Relaxed surfaces of Sc3AgCu2Se6 (P2/m)

Miller indices refer to the conventional cell with roughly a = 6.8 Å, b = 3.9 Å, c = 19.4 Å, beta = 90.8°. A slab's termination, or an adsorbate's site, needn't be the most stable one. Unless it was free, the lattice is the bulk crystal's, which may come from another functional.

A (001) slab (2 Ag, 4 Cu, 6 Sc and 12 Se atoms), relaxed in r2SCAN with the first 10 atoms held:
24
Lattice="3.9024 0 0 0 6.7193 0 0 0 32.7911" pbc="T T F"
Cu 0 4.376 12.311
Cu 1.951 5.557 13.901
Se 1.951 1.056 14.777
Se 0 4.32 14.752
Sc 0 6.638 16.249
Sc 1.951 3.199 16.353
Se 1.951 5.477 17.82
Se 0 2.125 17.863
Ag 1.951 3.242 19.621
Ag 0 6.602 19.621
Cu 0 2.267 8.047
Se 1.951 0.999 8.193
Se 0 4.551 8.358
Sc 0 0.004 9.866
Sc 1.951 3.367 9.915
Se 0 2.177 11.4
Se 1.951 5.638 11.456
Se 1.951 1.01 21.414
Se 0 4.362 21.393
Sc 1.951 3.275 22.911
Sc 0 6.56 22.978
Se 1.951 5.424 24.503
Se 0 2.242 24.6
Cu 1.951 0.996 24.8

A (103) slab (6 Ag, 12 Cu, 18 Sc and 36 Se atoms), relaxed in r2SCAN with the first 24 atoms held:
72
Lattice="3.9024 0 0 0 28.2025 0 0 0 27.3566" pbc="T T F"
Se 1.951 1.871 12.091
Se 1.951 20.725 12.117
Se 1.951 11.241 12.248
Cu 0 3.373 12.35
Sc 0 18.886 12.396
Sc 0 0 12.489
Ag 1.951 14.101 12.489
Sc 0 9.316 12.582
Cu 0 24.829 12.628
Se 1.951 16.961 12.73
Se 1.951 7.477 12.86
Se 1.951 26.331 12.886
Se 0 23.103 14.354
Se 0 4.317 14.539
Se 0 13.694 14.531
Cu 1.951 24.585 14.593
Sc 1.951 21.186 14.738
Sc 1.951 2.429 14.81
Ag 0 16.531 14.81
Sc 1.951 11.875 14.882
Cu 1.951 8.476 15.026
Se 0 0.542 15.08
Se 0 19.367 15.088
Se 0 9.959 15.265
Se 1.951 25.076 7.289
Se 1.951 15.549 7.493
Se 1.951 6.576 7.598
Se 1.951 21.408 7.792
Ag 1.951 9.244 7.874
Se 1.951 11.9 7.925
Se 1.951 2.93 7.968
Sc 0 13.794 7.96
Cu 0 26.19 8.027
Sc 0 4.672 8.084
Sc 0 23.28 8.07
Cu 0 20.358 8.571
Se 0 18.23 9.651
Se 0 27.619 9.844
Se 0 8.843 9.952
Ag 0 11.572 10.034
Sc 1.951 16.262 10.012
Cu 1.951 19.689 9.994
Cu 1.951 3.578 10.245
Sc 1.951 7.041 10.226
Sc 1.951 25.774 10.212
Se 0 14.476 10.508
Se 0 23.805 10.515
Se 0 5.124 10.694
Se 1.951 6.682 16.656
Se 1.951 25.659 16.693
Se 1.951 16.231 16.839
Sc 0 23.787 17.038
Cu 0 8.292 17.068
Sc 0 4.857 17.233
Sc 0 14.233 17.166
Cu 0 1.47 17.255
Ag 1.951 19.106 17.272
Se 1.951 21.891 17.313
Se 1.951 2.878 17.595
Se 1.951 12.441 17.584
Cu 1.951 0.705 18.662
Sc 1.951 7.311 19.249
Sc 1.951 25.962 19.219
Se 0 9.089 19.282
Cu 1.951 13.956 19.346
Sc 1.951 16.911 19.332
Ag 0 21.428 19.286
Se 0 18.754 19.414
Se 0 27.854 19.475
Se 0 5.445 19.703
Se 0 24.162 19.729
Se 0 15.084 20.063

A (101) slab (4 Ag, 8 Cu, 12 Sc and 24 Se atoms), relaxed in r2SCAN with the first 18 atoms held:
48
Lattice="3.9024 0 0 0 20.6852 0 0 0 27.6384" pbc="T T F"
Cu 0 3.077 11.48
Se 1.951 12.79 11.59
Se 0 9.062 11.733
Sc 0 14.66 12.155
Se 0 20.007 12.649
Se 1.951 16.429 12.731
Sc 1.951 1.129 13.255
Ag 0 11.472 13.255
Se 1.951 6.515 13.778
Se 0 2.937 13.86
Sc 0 8.284 14.355
Se 0 13.882 14.776
Se 1.951 10.154 14.92
Cu 0 19.867 15.029
Sc 1.951 15.665 15.28
Se 0 17.55 15.797
Se 1.951 0.408 15.934
Cu 1.951 6.436 16.162
Se 1.951 4.387 7.41
Sc 0 5.921 8.214
Se 0 11.949 8.178
Se 1.951 7.809 8.564
Sc 1.951 13.387 9.104
Ag 1.951 10.304 9.152
Se 1.951 19.07 9.158
Se 0 15.392 9.384
Cu 0 17.798 9.461
Cu 1.951 4.193 9.773
Sc 0 20.66 10.249
Cu 1.951 16.551 10.377
Se 1.951 1.829 10.475
Se 0 5.38 10.814
Sc 1.951 7.35 11.173
Ag 1.951 12.427 16.407
Sc 0 2.252 16.541
Se 1.951 4.121 16.835
Cu 1.951 18.855 16.84
Se 0 7.593 17.128
Sc 1.951 9.455 17.424
Cu 0 5.269 17.937
Se 1.951 15.126 17.976
Ag 0 13.353 18.283
Sc 0 17.103 18.385
Se 0 10.863 18.504
Se 0 1.607 18.987
Se 1.951 18.587 19.189
Sc 1.951 3.474 19.451
Se 0 5.041 20.276
